Relaxed point defects in MgV2O6 (C2/m)

Each is one defect in a periodic cell, named by the atoms that it adds and removes. Nearby atoms may have rearranged, and its site needn't be the most stable one. Unless it was free, the lattice is the bulk crystal's, which may come from another functional.

W in place of one V atom (Mg8O48V15W, atomic moments summing to 0.9 μB), loosely relaxed in r2SCAN:
72
Lattice="1.8758 6.9438 -6.7241 -1.8758 6.9438 6.7241 7.7786 0 7.8252" pbc="T T T"
O 3.339 6.944 -3.858
O 3.38 5.189 -2.342
O 3.396 8.696 -2.339
W 2.976 6.944 -1.843
O 1.386 3.436 -1.469
O 1.277 6.951 -1.478
O 1.385 10.441 -1.472
O 3.873 3.488 -0.374
O 3.871 10.403 -0.37
O 3.851 6.939 -0.307
Mg 4.877 5.16 0.62
Mg 4.88 8.728 0.621
O 0.947 1.736 0.868
O 0.968 5.221 0.873
O 0.963 8.665 0.877
O 0.945 12.142 0.871
O 5.81 6.943 1.467
O 3.449 1.779 1.995
O 3.429 5.215 2.006
O 3.429 8.662 2.003
O 3.448 12.114 1.999
V 1.834 1.773 2.308
V 1.818 5.217 2.337
V 1.819 8.664 2.338
V 1.833 12.111 2.31
O 8.287 6.943 2.582
O 1.413 3.488 2.868
V 6.666 3.462 2.927
O 1.399 6.941 2.861
V 6.679 6.942 2.92
O 1.421 10.394 2.873
V 6.67 10.424 2.927
O 6.274 5.204 3.431
O 6.278 8.68 3.432
O 1.541 5.227 4.392
O 1.54 8.655 4.393
V 1.117 3.536 4.912
O 6.313 3.471 4.947
V 1.108 6.941 4.926
O 6.342 6.942 4.944
V 1.117 10.347 4.91
O 6.313 10.414 4.948
O -0.507 6.939 5.241
V 5.907 1.734 5.471
V 5.927 5.207 5.46
V 5.929 8.678 5.458
V 5.909 12.153 5.469
O 4.295 1.72 5.808
O 4.322 5.222 5.802
O 4.323 8.663 5.8
O 4.297 12.165 5.809
O 1.973 6.942 6.381
O 6.774 1.741 6.924
O 6.789 5.202 6.918
O 6.786 8.685 6.918
O 6.774 12.147 6.922
Mg 2.961 5.219 7.284
Mg 2.963 8.663 7.282
Mg 7.756 3.473 7.809
Mg 7.702 6.944 7.843
Mg 7.757 10.413 7.808
O 3.931 3.484 8.19
O 3.915 6.941 8.194
O 3.933 10.399 8.188
O 6.401 3.495 9.309
O 6.378 6.943 9.326
O 6.396 10.393 9.305
V 4.768 6.942 9.656
O 4.374 5.209 10.173
O 4.372 8.678 10.171
O 4.433 6.944 11.681
Mg 5.884 6.942 14.523
